Relaxed crystal structures

Fe5Co4Si3 (P-3m1), relaxed in r2SCAN:
{"group": "P-3m1", "cell": {"a": 3.938, "c": 9.654}, "sites": [["Si", "1a", 0, 0, 0], ["Si", "2d", "1/3", "2/3", 0.3308], ["Fe", "1b", 0, 0, 0.5], ["Fe", "2d", "1/3", "2/3", 0.8316], ["Fe", "2c", 0, 0, 0.2496], ["Co", "2d", "1/3", "2/3", 0.0808], ["Co", "2d", "1/3", "2/3", 0.5811]]}

Mn2Co3Ga (P-3m1), relaxed in r2SCAN:
{"group": "P-3m1", "cell": {"a": 4.057, "c": 4.978}, "sites": [["Ga", "1a", 0, 0, 0], ["Co", "1b", 0, 0, 0.5], ["Co", "2d", "1/3", "2/3", 0.1638], ["Mn", "2d", "1/3", "2/3", 0.6574]]}

Mn2FeCo2Ge (P-3m1), relaxed in r2SCAN:
{"group": "P-3m1", "cell": {"a": 4.037, "c": 4.934}, "sites": [["Ge", "1a", 0, 0, 0], ["Fe", "1b", 0, 0, 0.5], ["Co", "2d", "1/3", "2/3", 0.1697], ["Mn", "2d", "1/3", "2/3", 0.6702]]}

Mn2CoCuSb2 (I-42d), relaxed in r2SCAN:
{"group": "I-42d", "cell": {"a": 5.959, "c": 11.797}, "sites": [["Co", "4a", 0, 0, 0], ["Cu", "4b", 0, 0, 0.5], ["Mn", "8d", 0.2436, 0.25, 0.125], ["Sb", "8d", 0.7631, 0.25, 0.125]]}

Mn2CoCuAs2 (I-42d), relaxed in r2SCAN:
{"group": "I-42d", "cell": {"a": 5.693, "c": 11.188}, "sites": [["Co", "4a", 0, 0, 0], ["Cu", "4b", 0, 0, 0.5], ["Mn", "8d", 0.2449, 0.25, 0.125], ["As", "8d", 0.7668, 0.25, 0.125]]}

Mn3Co2ZnSb3 (Imm2), relaxed in r2SCAN:
{"group": "Imm2", "cell": {"a": 4.199, "b": 12.573, "c": 6.027}, "sites": [["Zn", "2a", 0, 0, 0], ["Co", "4d", 0, 0.3324, -0.0025], ["Mn", "2b", 0, 0.5, 0.7634], ["Mn", "4d", 0, 0.1731, 0.739], ["Sb", "2b", 0, 0.5, 0.2277], ["Sb", "4d", 0, 0.1744, 0.2605]]}

Mn2CoCuSb2 (P-4m2), relaxed in r2SCAN:
{"group": "P-4m2", "cell": {"a": 4.179, "c": 5.992}, "sites": [["Co", "1a", 0, 0, 0], ["Cu", "1c", 0.5, 0.5, 0.5], ["Mn", "2g", 0, 0.5, 0.2415], ["Sb", "2g", 0, 0.5, 0.7619]]}

Y3Fe2Co7 (R-3m), relaxed in r2SCAN:
{"group": "R-3m", "cell": {"a": 5.114, "c": 23.578}, "sites": [["Y", "3a", 0, 0, 0], ["Y", "6c", 0, 0, 0.1421], ["Co", "3b", 0, 0, 0.5], ["Fe", "6c", 0, 0, 0.3323], ["Co", "18h", 0.4983, 0.5017, 0.082]]}

Mn2CoCuSb2 (P4/nmm), relaxed in r2SCAN:
{"group": "P4/nmm", "origin": 2, "cell": {"a": 4.116, "c": 12.286}, "sites": [["Co", "2a", 0.75, 0.25, 0], ["Cu", "2b", 0.75, 0.25, 0.5], ["Sb", "2c", 0.25, 0.25, 0.1295], ["Mn", "2c", 0.25, 0.25, 0.3527], ["Sb", "2c", 0.25, 0.25, 0.643], ["Mn", "2c", 0.25, 0.25, 0.8758]]}

Mn2CoCuSb2 (R3m), relaxed in r2SCAN:
{"group": "R3m", "cell": {"a": 4.198, "c": 20.571}, "sites": [["Co", "3a", 0, 0, 0], ["Cu", "3a", 0, 0, 0.5018], ["Sb", "3a", 0, 0, 0.1225], ["Sb", "3a", 0, 0, 0.6304], ["Mn", "3a", 0, 0, 0.8799], ["Mn", "3a", 0, 0, 0.3726]]}
